Relaxed point defects in Sc2GeN (P63/mmc)

Each is one defect in a periodic cell, named by the atoms that it adds and removes. Nearby atoms may have rearranged, and its site needn't be the most stable one. Unless it was free, the lattice is the bulk crystal's, which may come from another functional.

One interstitial Cu atom (CuGe18N18Sc36), relaxed in PBEsol with the lattice free:
73
Lattice="4.8156 8.3408 0 4.8156 -8.3408 0 0 0 -13.5577" pbc="T T T"
N 3.19 0.009 -13.53
Sc 4.799 -4.622 -12.383
Sc 6.434 -1.864 -12.425
Sc 8.006 0.932 -12.383
Sc 6.396 3.718 -12.383
Sc 3.19 3.755 -12.425
Sc 4.761 6.477 -12.425
Sc 3.19 -1.85 -12.321
Sc 1.58 0.939 -12.321
Sc 4.801 0.939 -12.321
Ge 4.689 -6.415 -10.174
Ge 3.188 -3.821 -10.174
Ge 6.377 -3.714 -10.174
Ge 1.224 -1.122 -10.174
Ge 5.153 -1.128 -10.174
Ge 8.003 -0.89 -10.174
Cu 3.19 0.009 -10.174
Ge 6.508 1.923 -10.174
Ge 3.193 2.278 -10.174
Ge 4.82 4.631 -10.174
Sc 4.799 -4.622 -7.964
Sc 3.19 -1.85 -8.026
Sc 1.58 0.939 -8.026
Sc 4.801 0.939 -8.026
Sc 8.006 0.932 -7.964
Sc 6.396 3.718 -7.964
Sc 6.434 -1.864 -7.923
Sc 3.19 3.755 -7.923
Sc 4.761 6.477 -7.923
N 6.398 -5.55 -6.771
N 4.795 -2.774 -6.771
N 3.19 0.009 -6.817
N 6.403 0.011 -6.771
N 9.609 0.011 -6.771
N 4.798 2.79 -6.771
N 8.006 2.79 -6.768
N 6.401 5.567 -6.771
N 8.006 -2.771 -6.703
Sc 4.801 -6.481 -5.574
Sc 3.19 -3.691 -5.574
Sc 1.6 -0.909 -5.598
Sc 4.78 -0.909 -5.598
Sc 3.19 1.846 -5.598
Sc 6.395 1.859 -5.574
Sc 6.388 -3.705 -5.525
Sc 8.005 -0.903 -5.525
Sc 4.807 4.636 -5.525
Ge 4.757 -4.646 -3.395
Ge 3.19 -1.811 -3.395
Ge 6.322 -1.799 -3.395
Ge 1.613 0.919 -3.395
Ge 4.766 0.92 -3.395
Ge 8.006 0.98 -3.395
Ge 3.19 3.626 -3.395
Ge 6.438 3.694 -3.395
Ge 4.873 6.542 -3.395
Sc 6.388 -3.705 -1.265
Sc 8.005 -0.903 -1.265
Sc 4.807 4.636 -1.265
Sc 4.801 -6.481 -1.215
Sc 3.19 -3.691 -1.215
Sc 1.6 -0.909 -1.192
Sc 4.78 -0.909 -1.192
Sc 3.19 1.846 -1.192
Sc 6.395 1.859 -1.215
N 8.006 -2.771 -0.086
N 6.398 -5.55 -0.019
N 4.795 -2.774 -0.019
N 6.403 0.011 -0.019
N 9.609 0.011 -0.019
N 4.798 2.79 -0.019
N 8.006 2.79 -0.022
N 6.401 5.567 -0.019
